Relaxed structures: Cd0.875Mg0.125S/MgS on Cd0.875Mg0.125S(001)

Each layer is strained to the substrate's lattice, and an alloy is one quasirandom cell.

Bulk Cd0.875Mg0.125S, strained in its (001) plane (14 Cd, 2 Mg and 16 S atoms), relaxed in r2SCAN+rVV10:
32
Lattice="8.2533 0 0 0 8.2533 0 0 0 11.6658" pbc="T T T"
Mg 4.127 4.138 0.728
Cd 8.241 4.144 0.723
Cd 4.135 8.231 0.693
Cd 8.247 8.236 0.708
S 2.112 4.133 2.123
S 6.13 4.128 2.137
S 2.066 8.248 2.165
S 6.189 8.251 2.182
Cd 2.066 2.075 3.624
Cd 6.185 2.076 3.629
Cd 2.064 6.178 3.629
Cd 6.184 6.177 3.632
S 4.127 2.064 5.112
S 8.251 2.065 5.103
S 4.124 6.191 5.104
S 8.251 6.189 5.096
Cd 4.139 4.131 6.577
Cd 8.24 4.13 6.578
Cd 4.138 8.251 6.579
Cd 8.241 8.251 6.583
S 2.064 4.127 8.026
S 2.068 8.25 8.042
S 6.189 4.186 8.071
S 6.184 8.204 8.085
Cd 2.079 2.069 9.5
Cd 6.17 2.075 9.486
Cd 2.089 6.181 9.514
Mg 6.188 6.189 9.479
S 8.249 2.066 10.937
S 4.201 6.121 10.935
S 8.198 6.188 10.879
S 4.127 2.124 10.996

Bulk MgS, strained in its (001) plane (MgS), relaxed in r2SCAN+rVV10:
{"group": "Imm2", "cell": {"a": 4.127, "b": 4.127, "c": 5.352}, "sites": [["Mg", "2b", 0, 0.5, 0.1248], ["S", "2a", 0, 0, 0.8752]]}

A superlattice of the two layers (21 Cd, 27 Mg and 48 S atoms), relaxed in r2SCAN:
96
Lattice="8.2533 0 0 0 8.2533 0 0 0 33.5541" pbc="T T T"
Mg 4.122 4.124 0.728
Cd 8.251 4.128 0.718
Cd 4.126 8.249 0.69
Cd 0.002 8.252 0.705
S 2.119 4.123 2.133
S 6.129 4.124 2.126
S 2.066 0.005 2.182
S 6.188 0.003 2.175
Cd 2.068 2.076 3.648
Cd 6.185 2.076 3.635
Cd 2.066 6.178 3.633
Cd 6.184 6.177 3.627
S 4.134 2.065 5.132
S 8.245 2.067 5.122
S 4.128 6.19 5.112
S 8.249 6.188 5.103
Cd 4.142 4.135 6.598
Cd 8.238 4.134 6.598
Cd 4.141 8.247 6.599
Cd 8.238 8.247 6.602
S 2.064 4.128 8.05
S 6.189 4.193 8.103
S 6.184 8.197 8.116
S 2.067 8.25 8.064
Cd 2.08 2.069 9.529
Cd 6.173 2.075 9.515
Cd 2.083 6.182 9.543
Mg 6.18 6.189 9.52
S 8.192 6.189 10.915
S 4.129 2.125 11.03
S 8.25 2.066 10.974
S 4.196 6.125 10.97
Mg 4.132 4.142 12.421
Cd 8.242 4.145 12.43
Cd 4.137 8.234 12.403
Cd 8.245 8.236 12.419
S 2.122 4.139 13.824
S 6.125 4.131 13.846
S 2.067 8.244 13.879
S 6.188 8.25 13.902
Cd 2.072 2.081 15.331
Cd 6.182 2.08 15.352
Cd 2.07 6.175 15.353
Cd 6.181 6.174 15.361
S 0.006 2.073 16.822
S 4.12 2.068 16.844
S 0.002 6.181 16.834
S 4.123 6.186 16.855
Mg 0.002 0.003 18.148
Mg 4.124 0.003 18.165
Mg 0.002 4.124 18.165
Mg 4.124 4.124 18.174
S 2.058 0.001 19.496
S 6.194 0.001 19.492
S 2.06 4.126 19.505
S 6.192 4.125 19.501
Mg 2.061 2.061 20.836
Mg 6.191 2.061 20.834
Mg 2.062 6.192 20.834
Mg 6.191 6.192 20.831
S 4.127 2.062 22.168
S 8.252 2.062 22.171
S 4.127 6.19 22.167
S 8.252 6.19 22.169
Mg -0.001 4.127 23.502
Mg 4.127 4.127 23.502
Mg -0.001 8.252 23.502
Mg 4.127 8.252 23.502
S 2.062 4.126 24.836
S 6.19 4.126 24.836
S 2.063 8.252 24.834
S 6.19 8.252 24.834
Mg 2.061 2.061 26.167
Mg 6.192 2.061 26.167
Mg 2.061 6.191 26.168
Mg 6.192 6.191 26.168
S 0 2.057 27.503
S 4.126 2.06 27.495
S 0 6.194 27.504
S 4.126 6.192 27.496
Mg -0.001 0 28.848
Mg 4.126 0 28.829
Mg 0 4.125 28.828
Mg 4.126 4.125 28.82
S 2.073 -0.001 30.174
S 6.179 -0.001 30.174
S 2.066 4.125 30.152
S 6.187 4.125 30.152
Mg 2.079 2.071 31.495
Mg 6.173 2.071 31.496
Mg 2.079 6.18 31.491
Mg 6.173 6.18 31.492
S 0 2.066 32.785
S 4.126 2.129 32.847
S 4.126 6.119 32.846
S 0 6.187 32.784
